Relaxed surfaces of Pd5Te2 (C2/m)

Miller indices refer to the conventional cell with roughly a = 14.1 Å, b = 5.9 Å, c = 6.7 Å, beta = 116.7°. A slab's termination, or an adsorbate's site, needn't be the most stable one. Unless it was free, the lattice is the bulk crystal's, which may come from another functional.

A (31-1) slab (30 Pd and 12 Te atoms), relaxed in RPBE with the first 16 atoms held:
42
Lattice="7.8897 0 0 -0.6316 8.9739 0 0 0 24.7567" pbc="T T F"
Pd 1.557 7.888 10.338
Pd 5.633 0.966 10.779
Pd 1.945 2.764 11.034
Pd 5.389 4.816 11.475
Pd 0.408 5.318 11.565
Pd 4.054 7.414 11.819
Pd 0.445 0.542 12.079
Te 3.258 0.795 12.489
Te 6.966 2.932 12.663
Te 2.927 5.032 12.789
Te 6.635 7.169 12.963
Pd 1.559 7.423 13.374
Pd 5.84 0.551 13.633
Pd 1.596 2.647 13.887
Pd 4.504 3.149 13.977
Pd 0.059 5.2 14.419
Te 4.865 7.821 7.026
Pd -0.388 7.695 7.803
Pd 2.582 6.885 7.897
Pd 6.46 0.992 8.161
Pd 2.079 3.33 8.266
Pd 3.672 0.647 8.43
Pd 5.447 5.663 8.556
Te 0.508 5.467 8.856
Te 1.065 0.978 9.032
Te 4.68 3.071 8.953
Pd 7.258 3.233 9.73
Pd 3.015 5.291 10.116
Pd 6.48 7.456 10.416
Pd 5.193 5.676 14.79
Pd 0.478 0.256 15.092
Pd 3.327 0.562 15.227
Pd 6.919 2.779 15.419
Pd 2.652 4.764 15.794
Te 1.239 7.108 16.119
Te 5.82 0.491 16.354
Te 1.568 2.48 16.63
Pd 4.365 2.74 16.705
Pd 3.778 7.238 16.714
Pd 6.594 7.257 16.817
Pd -0.026 4.729 17.103
Te 5.228 5.087 17.555

A (31-1) slab (30 Pd and 12 Te atoms), relaxed in RPBE with the first 20 atoms held:
42
Lattice="7.8897 0 0 -0.6316 8.9739 0 0 0 24.7567" pbc="T T F"
Te 4.865 7.821 5.776
Pd 2.582 6.885 6.647
Pd -0.388 7.695 6.553
Pd 6.46 0.992 6.911
Pd 2.079 3.33 7.016
Pd 3.672 0.647 7.18
Pd 5.447 5.663 7.306
Te 0.508 5.467 7.606
Te 4.68 3.071 7.703
Te 1.065 0.978 7.782
Pd 7.258 3.233 8.48
Pd 3.015 5.291 8.866
Pd 1.557 7.888 9.088
Pd 6.48 7.456 9.166
Pd 5.633 0.966 9.529
Pd 1.945 2.764 9.784
Pd 5.389 4.816 10.225
Pd 0.408 5.318 10.315
Pd 4.054 7.414 10.569
Pd 0.445 0.542 10.829
Te 3.291 0.704 11.051
Te 7.017 2.844 11.26
Te 2.928 5.068 11.554
Te 6.527 7.085 11.729
Pd 1.485 7.467 12.052
Pd 4.399 2.851 12.241
Pd 5.897 0.386 12.432
Pd 1.562 2.652 12.665
Pd 0.124 5.215 13.096
Pd 5.204 5.279 13.409
Pd 3.359 0.487 13.826
Pd 0.488 0.332 13.945
Pd 6.821 2.776 13.923
Pd 2.59 4.759 14.453
Te 1.305 7.144 14.78
Te 5.86 0.46 15.147
Pd 4.347 2.741 15.136
Pd 3.881 7.154 15.194
Pd 6.641 7.082 15.334
Te 1.626 2.428 15.386
Pd -0.054 4.541 15.741
Te 5.22 5.001 16.214
